Relaxed point defects in ZrSnO3 (R-3)

Each is one defect in a periodic cell, named by the atoms that it adds and removes. Nearby atoms may have rearranged, and its site needn't be the most stable one. Unless it was free, the lattice is the bulk crystal's, which may come from another functional.

Fe in place of one Sn atom (FeO36Sn11Zr12, atomic moments summing to 3.9 μB), loosely relaxed in r2SCAN+rVV10:
60
Lattice="-2.7123 -7.8297 6.7608 -8.1369 1.5659 6.7608 -8.1369 -1.5659 -6.7608" pbc="T T T"
O -9.917 -1.525 -4.479
Zr -8.14 -1.565 -3.361
O -8.991 -3.135 -2.269
O -11.781 -1.515 -2.289
O -6.352 -1.518 -2.277
Sn -10.849 -3.125 -1.177
Sn -5.425 -3.119 -1.171
Sn -10.861 -6.266 1.169
Sn -13.579 -1.567 1.166
Sn -2.7 -1.559 1.171
Fe -8.142 -1.566 1.966
O -7.198 -3.206 2.233
O -10.036 -1.561 2.229
O -7.187 0.07 2.225
O -9.937 -7.872 2.278
O -12.714 -6.25 2.273
O -7.292 -6.265 2.256
O -15.344 -4.657 2.281
O -9.933 -4.681 2.282
O -4.485 -4.666 2.265
O -12.656 -3.177 2.268
O -1.786 -3.169 2.278
O -15.427 -1.554 2.27
O -4.546 -1.557 2.269
O -12.648 0.035 2.267
Zr -10.869 -3.137 3.341
Zr -5.413 -3.138 3.336
Zr -13.56 -7.825 3.361
Zr -8.148 -7.831 3.359
Zr -13.571 -4.696 3.404
Zr -8.138 -4.71 3.373
Zr -2.709 -4.692 3.393
Zr -16.27 -3.125 3.367
Zr -10.867 0.005 3.367
Zr -5.415 0.013 3.363
O -9.062 -3.149 4.435
O -6.297 -1.568 4.436
O -9.052 0.035 4.428
O -11.783 -7.864 4.481
O -6.36 -7.868 4.464
O -14.422 -6.271 4.485
O -8.986 -6.266 4.481
O -3.562 -6.273 4.47
O -17.195 -4.654 4.476
O -11.772 -4.653 4.478
O -6.345 -4.656 4.458
O -14.493 -3.159 4.48
O -3.649 -3.167 4.472
O -11.708 -1.57 4.467
Sn -16.283 -6.273 5.575
Sn -10.845 -6.27 5.589
Sn -5.422 -6.265 5.562
Sn -8.137 -1.56 5.567
Sn -13.572 -4.692 7.92
Sn -8.129 -4.681 7.924
O -12.654 -6.288 9.03
O -7.206 -6.294 9.022
O -9.99 -4.674 9.013
Zr -10.846 -6.246 10.085
O -9.071 -6.294 11.212

Fe in place of one Sn atom (FeO36Sn11Zr12, charge +2, atomic moments summing to 4 μB), loosely relaxed in r2SCAN+rVV10:
60
Lattice="-2.7123 -7.8297 6.7608 -8.1369 1.5659 6.7608 -8.1369 -1.5659 -6.7608" pbc="T T T"
O -9.909 -1.514 -4.436
Zr -8.141 -1.564 -3.288
O -11.821 -1.524 -2.282
O -9.014 -3.135 -2.22
O -6.326 -1.527 -2.241
Sn -10.885 -3.139 -1.156
Sn -5.356 -3.13 -1.171
Sn -10.882 -6.322 1.201
Sn -13.65 -1.559 1.194
Sn -2.648 -1.539 1.21
O -7.293 -6.282 2.24
O -4.482 -4.673 2.228
O -7.219 -3.175 2.188
O -9.99 -1.569 2.178
O -12.664 0.032 2.245
O -7.196 0.041 2.169
O -9.942 -7.881 2.327
O -12.714 -6.254 2.307
O -9.946 -4.709 2.265
O -15.347 -4.63 2.303
O -12.681 -3.157 2.255
O -1.78 -3.156 2.305
O -4.504 -1.557 2.258
O -15.449 -1.55 2.318
Fe -8.135 -1.559 2.591
Zr -8.132 -4.734 3.316
Zr -5.397 -3.158 3.279
Zr -10.893 -3.143 3.282
Zr -10.887 0.007 3.294
Zr -5.393 0.034 3.301
Zr -13.554 -7.818 3.413
Zr -8.156 -7.836 3.4
Zr -13.58 -4.694 3.421
Zr -2.702 -4.686 3.388
Zr -16.272 -3.12 3.434
O -8.96 -0.122 4.248
O -8.983 -3.017 4.285
O -6.47 -1.569 4.265
O -6.325 -7.888 4.448
O -3.561 -6.302 4.437
O -6.339 -4.662 4.411
O -11.677 -1.565 4.425
O -11.788 -7.85 4.531
O -14.442 -6.26 4.506
O -8.965 -6.237 4.485
O -17.209 -4.677 4.495
O -11.754 -4.619 4.469
O -14.48 -3.154 4.511
O -3.687 -3.186 4.466
Sn -5.415 -6.254 5.52
Sn -16.311 -6.311 5.551
Sn -10.838 -6.234 5.604
Sn -8.137 -1.556 5.62
Sn -13.586 -4.698 7.895
Sn -8.097 -4.637 7.927
O -12.66 -6.277 8.991
O -7.202 -6.27 9.015
O -9.975 -4.668 8.986
Zr -10.839 -6.224 10.015
O -9.086 -6.312 11.179

Fe in place of one Sn atom (FeO36Sn11Zr12, charge -2, atomic moments summing to 3.7 μB), loosely relaxed in r2SCAN+rVV10:
60
Lattice="-2.7123 -7.8297 6.7608 -8.1369 1.5659 6.7608 -8.1369 -1.5659 -6.7608" pbc="T T T"
O -9.934 -1.552 -4.554
Zr -8.139 -1.578 -3.471
O -8.962 -3.151 -2.366
O -6.378 -1.542 -2.375
O -11.695 -1.507 -2.304
Sn -10.794 -3.146 -1.227
Sn -5.489 -3.107 -1.218
Sn -10.844 -6.206 1.126
Sn -13.483 -1.591 1.129
Sn -2.781 -1.585 1.114
O -9.968 -7.89 2.153
O -12.696 -6.256 2.23
O -7.309 -6.243 2.2
O -15.331 -4.703 2.228
O -4.479 -4.639 2.211
O -1.752 -3.159 2.16
O -15.381 -1.56 2.183
O -12.593 0.022 2.245
O -9.928 -4.684 2.289
O -12.649 -3.214 2.266
O -10.149 -1.613 2.292
O -4.567 -1.577 2.272
O -7.089 0.154 2.256
Fe -8.288 -1.299 2.424
O -7.278 -3.053 2.532
Zr -8.153 -7.846 3.235
Zr -16.253 -3.134 3.241
Zr -13.547 -7.839 3.304
Zr -2.676 -4.704 3.273
Zr -13.577 -4.723 3.37
Zr -10.868 -3.19 3.402
Zr -5.407 -3.176 3.434
Zr -5.378 -0.016 3.398
Zr -8.105 -4.726 3.458
Zr -10.816 0.011 3.485
O -11.762 -7.901 4.415
O -9.055 -6.342 4.418
O -17.15 -4.639 4.385
O -14.501 -3.168 4.416
O -3.536 -3.148 4.41
O -6.548 -7.887 4.455
O -14.419 -6.3 4.454
O -3.447 -6.121 4.469
O -11.827 -4.719 4.491
O -6.305 -4.733 4.45
O -11.729 -1.589 4.528
O -9.184 -3.377 4.596
O -6 -1.584 4.613
O -9.55 0.881 4.914
Sn -8.127 -1.529 5.361
Sn -16.283 -6.231 5.53
Sn -5.223 -6.621 5.578
Sn -10.836 -6.328 5.556
Sn -13.552 -4.706 7.92
Sn -8.159 -4.746 7.88
O -7.187 -6.316 9.014
O -9.996 -4.738 8.998
O -12.676 -6.251 9.057
Zr -10.884 -6.297 10.219
O -9.054 -6.313 11.276

Fe in place of one Sn atom (FeO36Sn11Zr12, charge -4, atomic moments summing to 3.7 μB), loosely relaxed in r2SCAN+rVV10:
60
Lattice="-2.7123 -7.8297 6.7608 -8.1369 1.5659 6.7608 -8.1369 -1.5659 -6.7608" pbc="T T T"
O -9.951 -1.573 -4.577
Zr -8.162 -1.563 -3.491
O -8.961 -3.152 -2.399
O -6.393 -1.564 -2.396
O -11.688 -1.476 -2.299
Sn -5.542 -3.151 -1.266
Sn -10.835 -3.146 -1.259
Sn -10.796 -6.185 1.123
Sn -13.454 -1.589 1.079
Sn -2.881 -1.585 1.125
O -9.947 -7.897 2.124
O -15.345 -4.694 2.129
O -1.793 -3.153 2.136
O -12.698 -6.28 2.155
O -7.303 -6.252 2.218
O -4.488 -4.645 2.231
O -12.598 -3.206 2.204
O -10.152 -1.597 2.222
O -15.365 -1.542 2.161
O -12.578 -0.001 2.212
O -7.076 0.195 2.177
O -9.882 -4.679 2.284
O -4.63 -1.608 2.329
O -7.298 -3.033 2.731
Fe -8.279 -1.271 2.734
Zr -8.116 -7.887 3.213
Zr -13.544 -4.697 3.242
Zr -2.669 -4.748 3.242
Zr -16.262 -3.124 3.161
Zr -13.61 -7.854 3.261
Zr -10.778 -3.144 3.459
Zr -5.508 -0.077 3.54
Zr -10.8 -0.013 3.486
Zr -8.115 -4.758 3.565
Zr -5.39 -3.185 3.564
O -17.125 -4.62 4.333
O -14.52 -3.194 4.346
O -11.773 -7.879 4.369
O -9.048 -6.453 4.42
O -14.397 -6.263 4.379
O -11.873 -4.718 4.419
O -3.454 -3.223 4.423
O -6.532 -7.879 4.457
O -3.455 -6.124 4.472
O -6.264 -4.833 4.517
O -11.827 -1.601 4.488
O -9.342 -3.733 4.73
O -5.658 -1.665 4.802
O -9.558 0.894 4.946
Sn -8.336 -0.933 5.398
Sn -10.851 -6.272 5.497
Sn -16.207 -6.138 5.501
Sn -5.239 -6.581 5.593
Sn -8.16 -4.841 7.853
Sn -13.55 -4.708 7.949
O -7.225 -6.383 9.006
O -9.971 -4.744 8.95
O -12.676 -6.244 9.088
Zr -10.845 -6.316 10.217
O -8.952 -6.139 11.224

Fe in place of one Sn atom (FeO36Sn11Zr12, charge -3, atomic moments summing to 3 μB), loosely relaxed in r2SCAN+rVV10:
60
Lattice="-2.7123 -7.8297 6.7608 -8.1369 1.5659 6.7608 -8.1369 -1.5659 -6.7608" pbc="T T T"
O -9.955 -1.58 -4.562
Zr -8.171 -1.572 -3.471
O -8.971 -3.153 -2.366
O -6.398 -1.542 -2.382
O -11.736 -1.502 -2.33
Sn -5.506 -3.12 -1.252
Sn -10.844 -3.117 -1.243
Sn -10.825 -6.187 1.138
Sn -13.511 -1.576 1.113
Sn -2.836 -1.624 1.134
O -7.037 0.292 2.013
O -9.978 -7.883 2.158
O -12.708 -6.276 2.191
O -7.331 -6.212 2.247
O -15.35 -4.692 2.174
O -12.634 -3.204 2.214
O -1.774 -3.177 2.162
O -15.398 -1.553 2.177
O -12.621 0.045 2.219
O -9.906 -4.673 2.306
O -4.481 -4.652 2.269
O -4.595 -1.639 2.309
O -10.057 -1.57 2.352
Fe -8.159 -1.243 2.638
O -7.228 -3.043 2.654
Zr -16.267 -3.135 3.228
Zr -13.618 -7.873 3.275
Zr -8.166 -7.829 3.251
Zr -2.661 -4.762 3.284
Zr -13.577 -4.722 3.29
Zr -10.847 -3.166 3.413
Zr -5.507 -0.084 3.376
Zr -10.845 0.019 3.434
Zr -8.109 -4.692 3.565
Zr -5.376 -3.211 3.58
O -11.797 -7.897 4.397
O -14.422 -6.285 4.406
O -17.124 -4.655 4.377
O -11.857 -4.709 4.447
O -14.501 -3.174 4.373
O -6.552 -7.885 4.461
O -9.077 -6.355 4.452
O -3.443 -6.185 4.462
O -6.296 -4.786 4.545
O -3.459 -3.209 4.452
O -11.779 -1.576 4.485
O -9.256 -3.416 4.638
O -5.759 -1.639 4.794
O -9.542 0.775 4.872
Sn -7.976 -1.195 5.292
Sn -10.898 -6.312 5.541
Sn -16.261 -6.243 5.51
Sn -5.182 -6.697 5.595
Sn -8.17 -4.799 7.84
Sn -13.592 -4.655 7.952
O -7.225 -6.345 8.988
O -12.714 -6.224 9.047
O -9.97 -4.726 8.954
Zr -10.86 -6.346 10.125
O -9.029 -6.273 11.231

Fe in place of one Sn atom (FeO36Sn11Zr12, charge -1, atomic moments summing to 3.1 μB), loosely relaxed in r2SCAN+rVV10:
60
Lattice="-2.7123 -7.8297 6.7608 -8.1369 1.5659 6.7608 -8.1369 -1.5659 -6.7608" pbc="T T T"
O -9.904 -1.504 -4.479
Zr -8.161 -1.564 -3.323
O -9.023 -3.139 -2.257
O -6.355 -1.554 -2.254
O -11.828 -1.52 -2.324
Sn -10.929 -3.114 -1.206
Sn -5.384 -3.134 -1.167
Sn -10.867 -6.301 1.205
Sn -13.595 -1.575 1.188
Sn -2.638 -1.548 1.156
Fe -7.869 -1.565 1.919
O -7.217 0.233 2.143
O -4.497 -4.648 2.237
O -7.243 -3.372 2.16
O -4.466 -1.547 2.226
O -9.93 -7.896 2.309
O -12.722 -6.259 2.29
O -7.303 -6.315 2.279
O -15.338 -4.651 2.304
O -9.951 -4.731 2.312
O -12.648 -3.18 2.27
O -1.765 -3.161 2.276
O -15.438 -1.557 2.297
O -9.952 -1.568 2.275
O -12.631 0.009 2.273
Zr -5.507 -3.088 3.238
Zr -10.823 -3.119 3.307
Zr -10.807 -0.017 3.335
Zr -5.494 -0.024 3.262
Zr -8.126 -7.877 3.392
Zr -13.612 -7.84 3.367
Zr -8.14 -4.753 3.406
Zr -13.541 -4.695 3.424
Zr -2.761 -4.634 3.396
Zr -16.274 -3.135 3.4
O -6.337 -4.654 4.444
O -9.049 -3.181 4.449
O -3.7 -3.126 4.436
O -9.025 0.067 4.436
O -11.813 -7.868 4.5
O -6.346 -7.891 4.479
O -14.431 -6.265 4.492
O -8.988 -6.32 4.516
O -3.581 -6.226 4.481
O -17.224 -4.648 4.491
O -11.766 -4.64 4.493
O -14.486 -3.16 4.496
O -11.683 -1.571 4.458
O -6.27 -1.562 4.51
Sn -8.135 -1.559 5.55
Sn -16.305 -6.287 5.562
Sn -10.862 -6.272 5.593
Sn -5.437 -6.252 5.555
Sn -13.601 -4.68 7.929
Sn -8.151 -4.651 7.938
O -12.667 -6.252 9.038
O -7.22 -6.281 8.995
O -10.001 -4.619 9.025
Zr -10.844 -6.195 10.099
O -9.065 -6.292 11.195

Fe in place of one Sn atom (FeO36Sn11Zr12, charge +1, atomic moments summing to 4.8 μB), loosely relaxed in r2SCAN+rVV10:
60
Lattice="-2.7123 -7.8297 6.7608 -8.1369 1.5659 6.7608 -8.1369 -1.5659 -6.7608" pbc="T T T"
O -9.92 -1.518 -4.458
Zr -8.146 -1.568 -3.338
O -11.813 -1.52 -2.283
O -6.344 -1.512 -2.269
O -9.003 -3.132 -2.245
Sn -10.862 -3.127 -1.16
Sn -5.394 -3.111 -1.164
Sn -10.885 -6.288 1.174
Sn -13.619 -1.576 1.161
Sn -2.663 -1.551 1.174
O -7.291 -6.27 2.232
O -4.479 -4.673 2.242
O -7.215 -3.172 2.19
O -10 -1.565 2.196
O -7.206 0.031 2.197
O -9.941 -7.875 2.297
O -12.724 -6.248 2.3
O -9.945 -4.694 2.281
O -15.339 -4.643 2.302
O -12.665 -3.171 2.266
O -1.78 -3.171 2.295
O -15.439 -1.555 2.288
O -4.517 -1.553 2.26
O -12.653 0.026 2.251
Fe -8.147 -1.57 2.631
Zr -8.13 -4.737 3.317
Zr -5.39 -3.155 3.277
Zr -10.899 -3.145 3.303
Zr -10.889 0.01 3.326
Zr -5.391 0.031 3.32
Zr -13.553 -7.822 3.387
Zr -8.159 -7.835 3.367
Zr -13.579 -4.698 3.437
Zr -2.7 -4.683 3.405
Zr -16.271 -3.119 3.404
O -8.965 -2.994 4.275
O -6.467 -1.571 4.281
O -8.964 -0.12 4.279
O -6.341 -7.878 4.444
O -3.563 -6.299 4.449
O -6.348 -4.644 4.413
O -11.682 -1.566 4.447
O -11.785 -7.86 4.503
O -14.428 -6.271 4.503
O -8.963 -6.241 4.477
O -17.204 -4.663 4.49
O -11.75 -4.629 4.486
O -14.486 -3.15 4.498
O -3.682 -3.172 4.468
Sn -5.435 -6.244 5.542
Sn -16.304 -6.304 5.58
Sn -10.833 -6.266 5.6
Sn -8.13 -1.562 5.657
Sn -13.565 -4.706 7.886
Sn -8.103 -4.644 7.917
O -12.655 -6.289 9.011
O -7.211 -6.279 9.012
O -9.981 -4.672 8.999
Zr -10.842 -6.222 10.037
O -9.085 -6.315 11.184

Fe in place of one Sn atom (FeO36Sn11Zr12, charge +1, atomic moments summing to 4.8 μB), loosely relaxed in HSE06:
60
Lattice="-2.7123 -7.8297 6.7608 -8.1369 1.5659 6.7608 -8.1369 -1.5659 -6.7608" pbc="T T T"
O -9.914 -1.513 -4.442
Zr -8.145 -1.565 -3.327
O -11.825 -1.513 -2.293
O -6.344 -1.503 -2.269
O -8.999 -3.132 -2.247
Sn -10.871 -3.131 -1.184
Sn -5.385 -3.114 -1.182
Sn -10.885 -6.287 1.2
Sn -13.62 -1.574 1.19
Sn -2.662 -1.551 1.205
O -7.296 -6.27 2.238
O -4.477 -4.666 2.244
O -7.213 -3.174 2.191
O -9.999 -1.566 2.2
O -7.207 0.034 2.196
O -9.936 -7.881 2.31
O -12.728 -6.25 2.316
O -9.939 -4.686 2.285
O -15.334 -4.636 2.318
O -12.66 -3.178 2.273
O -1.776 -3.179 2.307
O -15.445 -1.555 2.309
O -4.525 -1.554 2.267
O -12.65 0.032 2.258
Fe -8.144 -1.57 2.644
Zr -8.127 -4.732 3.306
Zr -5.396 -3.157 3.269
Zr -10.894 -3.14 3.297
Zr -10.887 0.006 3.316
Zr -5.399 0.031 3.311
Zr -13.554 -7.82 3.394
Zr -8.155 -7.834 3.37
Zr -13.575 -4.697 3.442
Zr -2.704 -4.687 3.404
Zr -16.272 -3.121 3.415
O -8.958 -2.986 4.263
O -6.478 -1.572 4.265
O -8.96 -0.128 4.266
O -6.339 -7.887 4.433
O -3.556 -6.305 4.436
O -6.354 -4.636 4.404
O -11.668 -1.564 4.436
O -11.791 -7.864 4.504
O -14.424 -6.269 4.498
O -8.954 -6.236 4.464
O -17.214 -4.66 4.487
O -11.75 -4.615 4.476
O -14.49 -3.158 4.497
O -3.693 -3.184 4.453
Sn -5.435 -6.243 5.515
Sn -16.309 -6.311 5.559
Sn -10.831 -6.26 5.579
Sn -8.13 -1.56 5.651
Sn -13.565 -4.704 7.9
Sn -8.1 -4.642 7.944
O -12.652 -6.295 9.011
O -7.206 -6.285 9.02
O -9.987 -4.673 9.006
Zr -10.841 -6.227 10.026
O -9.094 -6.325 11.174

Fe in place of one Sn atom (FeO36Sn11Zr12, atomic moments summing to 3.9 μB), relaxed in HSE06:
60
Lattice="-2.7123 -7.8297 6.7608 -8.1369 1.5659 6.7608 -8.1369 -1.5659 -6.7608" pbc="T T T"
O -9.913 -1.52 -4.463
Zr -8.141 -1.565 -3.355
O -8.987 -3.133 -2.265
O -11.788 -1.511 -2.293
O -6.357 -1.511 -2.27
Sn -10.863 -3.132 -1.199
Sn -5.408 -3.125 -1.195
Sn -10.864 -6.267 1.197
Sn -13.579 -1.568 1.193
Sn -2.696 -1.557 1.195
Fe -8.142 -1.567 1.956
O -7.181 -3.234 2.223
O -10.067 -1.561 2.222
O -7.171 0.097 2.216
O -9.934 -7.877 2.294
O -12.716 -6.253 2.297
O -7.298 -6.27 2.268
O -9.928 -4.672 2.286
O -4.478 -4.661 2.27
O -15.34 -4.649 2.299
O -12.656 -3.186 2.28
O -1.782 -3.172 2.293
O -15.43 -1.555 2.291
O -4.552 -1.556 2.271
O -12.648 0.04 2.281
Zr -10.867 -3.132 3.335
Zr -5.416 -3.139 3.326
Zr -13.56 -7.826 3.373
Zr -8.147 -7.83 3.368
Zr -13.569 -4.697 3.414
Zr -8.134 -4.707 3.365
Zr -2.71 -4.693 3.397
Zr -16.272 -3.126 3.377
Zr -10.864 0.003 3.361
Zr -5.417 0.014 3.355
O -6.348 -4.647 4.449
O -9.056 -3.14 4.407
O -6.307 -1.569 4.406
O -9.046 0.025 4.402
O -11.786 -7.872 4.49
O -6.36 -7.874 4.457
O -14.417 -6.271 4.485
O -8.979 -6.261 4.474
O -3.559 -6.276 4.458
O -17.202 -4.648 4.478
O -11.773 -4.639 4.475
O -14.497 -3.166 4.481
O -3.659 -3.175 4.462
O -11.691 -1.568 4.461
Sn -5.425 -6.261 5.539
Sn -8.136 -1.562 5.538
Sn -16.29 -6.284 5.553
Sn -10.842 -6.257 5.566
Sn -13.575 -4.688 7.94
Sn -8.127 -4.676 7.949
O -12.651 -6.295 9.027
O -7.199 -6.297 9.031
O -9.993 -4.671 9.025
Zr -10.848 -6.248 10.076
O -9.081 -6.307 11.203

Fe in place of one Sn atom (FeO36Sn11Zr12, charge -1, atomic moments summing to 3.1 μB), loosely relaxed in HSE06:
60
Lattice="-2.7123 -7.8297 6.7608 -8.1369 1.5659 6.7608 -8.1369 -1.5659 -6.7608" pbc="T T T"
O -9.896 -1.5 -4.465
Zr -8.158 -1.565 -3.317
O -9.021 -3.137 -2.257
O -11.832 -1.512 -2.332
O -6.357 -1.546 -2.247
Sn -10.945 -3.118 -1.225
Sn -5.373 -3.141 -1.185
Sn -10.865 -6.304 1.222
Sn -13.598 -1.575 1.206
Sn -2.631 -1.548 1.174
Fe -7.853 -1.569 1.92
O -7.205 0.24 2.145
O -4.492 -4.642 2.239
O -7.227 -3.384 2.158
O -4.463 -1.544 2.231
O -9.929 -7.901 2.324
O -12.721 -6.258 2.307
O -7.308 -6.317 2.289
O -9.95 -4.723 2.314
O -15.337 -4.644 2.318
O -12.65 -3.186 2.278
O -1.762 -3.167 2.29
O -15.439 -1.557 2.318
O -9.981 -1.566 2.277
O -12.636 0.014 2.285
Zr -5.502 -3.085 3.228
Zr -10.825 -3.115 3.301
Zr -10.812 -0.02 3.333
Zr -5.491 -0.025 3.254
Zr -8.127 -7.874 3.398
Zr -13.607 -7.84 3.372
Zr -8.14 -4.75 3.397
Zr -13.545 -4.697 3.425
Zr -2.759 -4.637 3.398
Zr -16.275 -3.134 3.408
O -6.344 -4.64 4.433
O -9.047 -3.176 4.431
O -3.707 -3.137 4.425
O -9.025 0.061 4.418
O -11.813 -7.873 4.504
O -6.35 -7.896 4.472
O -14.428 -6.268 4.487
O -8.98 -6.312 4.508
O -3.578 -6.23 4.467
O -17.229 -4.641 4.492
O -11.772 -4.629 4.485
O -14.489 -3.168 4.498
O -11.675 -1.574 4.455
O -6.27 -1.562 4.492
Sn -16.31 -6.296 5.542
Sn -5.441 -6.246 5.533
Sn -8.131 -1.559 5.538
Sn -10.86 -6.257 5.576
Sn -13.602 -4.679 7.947
Sn -8.151 -4.646 7.958
O -12.668 -6.26 9.04
O -7.214 -6.285 9.003
O -10.004 -4.619 9.037
Zr -10.847 -6.199 10.09
O -9.077 -6.305 11.185

Fe in place of one Sn atom (FeO36Sn11Zr12, charge -2, atomic moments summing to 3.7 μB), loosely relaxed in HSE06:
60
Lattice="-2.7123 -7.8297 6.7608 -8.1369 1.5659 6.7608 -8.1369 -1.5659 -6.7608" pbc="T T T"
O -9.927 -1.541 -4.539
Zr -8.139 -1.58 -3.461
O -8.961 -3.155 -2.37
O -6.387 -1.541 -2.361
O -11.709 -1.504 -2.311
Sn -10.807 -3.152 -1.253
Sn -5.482 -3.116 -1.23
Sn -10.851 -6.219 1.148
Sn -2.77 -1.579 1.136
Sn -13.472 -1.584 1.161
O -9.963 -7.901 2.174
O -7.304 -6.268 2.218
O -15.327 -4.699 2.239
O -4.469 -4.652 2.223
O -1.746 -3.16 2.173
O -15.38 -1.557 2.202
O -12.699 -6.258 2.252
O -9.93 -4.683 2.279
O -12.653 -3.219 2.275
O -10.185 -1.6 2.286
O -4.567 -1.569 2.265
O -12.59 0.02 2.277
O -7.085 0.188 2.264
O -7.253 -3.113 2.441
Fe -8.28 -1.319 2.387
Zr -16.249 -3.134 3.246
Zr -8.153 -7.852 3.257
Zr -13.545 -7.84 3.317
Zr -2.675 -4.696 3.284
Zr -13.574 -4.722 3.377
Zr -8.094 -4.72 3.429
Zr -10.863 -3.182 3.379
Zr -5.428 -3.179 3.403
Zr -5.387 -0.015 3.381
Zr -10.821 0.008 3.508
O -11.765 -7.905 4.42
O -9.051 -6.331 4.401
O -6.323 -4.702 4.437
O -17.15 -4.629 4.388
O -14.505 -3.177 4.419
O -3.558 -3.145 4.391
O -6.553 -7.902 4.47
O -14.415 -6.297 4.454
O -3.428 -6.114 4.478
O -11.824 -4.703 4.481
O -9.167 -3.358 4.542
O -11.709 -1.594 4.537
O -6.052 -1.583 4.551
O -9.562 0.916 4.919
Sn -8.153 -1.513 5.315
Sn -10.832 -6.315 5.535
Sn -16.282 -6.227 5.523
Sn -5.209 -6.634 5.581
Sn -8.164 -4.745 7.905
Sn -13.54 -4.732 7.952
O -7.179 -6.312 9.025
O -9.997 -4.735 9.026
O -12.652 -6.289 9.071
Zr -10.876 -6.284 10.239
O -9.056 -6.32 11.286

Fe in place of one Sn atom (FeO36Sn11Zr12, charge -3, atomic moments summing to 3.1 μB), loosely relaxed in HSE06:
60
Lattice="-2.7123 -7.8297 6.7608 -8.1369 1.5659 6.7608 -8.1369 -1.5659 -6.7608" pbc="T T T"
O -9.937 -1.565 -4.547
Zr -8.162 -1.58 -3.452
O -8.972 -3.158 -2.368
O -6.399 -1.531 -2.359
O -11.741 -1.502 -2.343
Sn -10.857 -3.125 -1.26
Sn -5.49 -3.125 -1.254
Sn -13.508 -1.574 1.132
Sn -2.808 -1.622 1.148
Sn -10.824 -6.194 1.164
O -7.014 0.32 2.011
O -9.976 -7.888 2.187
O -12.699 -6.269 2.225
O -15.343 -4.691 2.199
O -12.645 -3.204 2.238
O -1.768 -3.188 2.176
O -15.394 -1.553 2.205
O -12.635 0.054 2.238
O -7.339 -6.214 2.261
O -9.912 -4.665 2.31
O -4.476 -4.66 2.271
O -10.108 -1.573 2.32
O -4.586 -1.625 2.292
O -7.208 -3.069 2.588
Fe -8.19 -1.268 2.592
Zr -16.267 -3.142 3.235
Zr -13.6 -7.869 3.29
Zr -8.172 -7.82 3.274
Zr -2.665 -4.764 3.297
Zr -13.579 -4.721 3.31
Zr -5.501 -0.072 3.346
Zr -10.851 -3.157 3.403
Zr -10.845 0.025 3.421
Zr -8.108 -4.676 3.542
Zr -5.373 -3.21 3.54
O -11.797 -7.907 4.411
O -14.418 -6.29 4.412
O -9.078 -6.33 4.446
O -3.432 -6.207 4.449
O -17.131 -4.657 4.379
O -14.51 -3.179 4.382
O -3.477 -3.211 4.44
O -6.551 -7.889 4.455
O -11.852 -4.687 4.456
O -6.319 -4.732 4.526
O -11.763 -1.572 4.483
O -9.217 -3.34 4.587
O -5.79 -1.631 4.744
O -9.549 0.773 4.863
Sn -7.962 -1.239 5.31
Sn -16.273 -6.263 5.494
Sn -10.895 -6.303 5.532
Sn -5.153 -6.739 5.587
Sn -8.182 -4.804 7.869
Sn -13.604 -4.656 7.96
O -7.205 -6.341 9
O -12.721 -6.221 9.04
O -9.98 -4.732 8.98
Zr -10.868 -6.379 10.117
O -9.048 -6.315 11.243

Fe in place of one Sn atom (FeO36Sn11Zr12, charge -4, atomic moments summing to 3.7 μB), loosely relaxed in HSE06:
60
Lattice="-2.7123 -7.8297 6.7608 -8.1369 1.5659 6.7608 -8.1369 -1.5659 -6.7608" pbc="T T T"
O -9.938 -1.574 -4.558
Zr -8.15 -1.576 -3.48
O -8.953 -3.161 -2.406
O -6.389 -1.565 -2.388
O -11.681 -1.483 -2.269
Sn -10.803 -3.16 -1.264
Sn -5.516 -3.187 -1.298
Sn -10.813 -6.238 1.096
Sn -13.484 -1.552 1.082
Sn -2.898 -1.592 1.166
O -9.949 -7.92 2.13
O -12.704 -6.303 2.149
O -15.381 -4.721 2.143
O -7.298 -6.263 2.23
O -9.906 -4.702 2.216
O -12.646 -3.228 2.151
O -1.811 -3.175 2.157
O -15.364 -1.545 2.175
O -12.579 0.02 2.244
O -7.035 0.231 2.21
O -4.485 -4.66 2.277
O -10.113 -1.599 2.311
O -4.618 -1.585 2.374
O -7.247 -3.083 2.605
Fe -8.23 -1.294 2.633
Zr -16.281 -3.137 3.143
Zr -8.141 -7.863 3.229
Zr -13.585 -4.732 3.205
Zr -13.597 -7.874 3.27
Zr -2.68 -4.759 3.297
Zr -10.843 -3.2 3.353
Zr -8.121 -4.722 3.506
Zr -5.401 -3.172 3.539
Zr -10.812 -0.001 3.529
Zr -5.51 -0.02 3.588
O -14.519 -3.211 4.308
O -11.761 -7.891 4.371
O -9.075 -6.398 4.388
O -14.355 -6.265 4.381
O -11.888 -4.725 4.371
O -17.139 -4.574 4.362
O -3.494 -3.211 4.443
O -6.566 -7.884 4.471
O -3.45 -6.153 4.518
O -6.315 -4.786 4.499
O -11.786 -1.628 4.468
O -9.337 -3.587 4.571
O -5.784 -1.663 4.776
O -9.633 0.853 4.996
Sn -8.042 -0.826 5.419
Sn -10.879 -6.264 5.468
Sn -16.163 -6.085 5.507
Sn -5.255 -6.604 5.597
Sn -8.23 -4.893 7.898
Sn -13.522 -4.737 7.997
O -7.191 -6.388 9.012
O -10.014 -4.747 9.008
O -12.672 -6.283 9.137
Zr -10.836 -6.354 10.31
O -8.86 -6.023 11.177
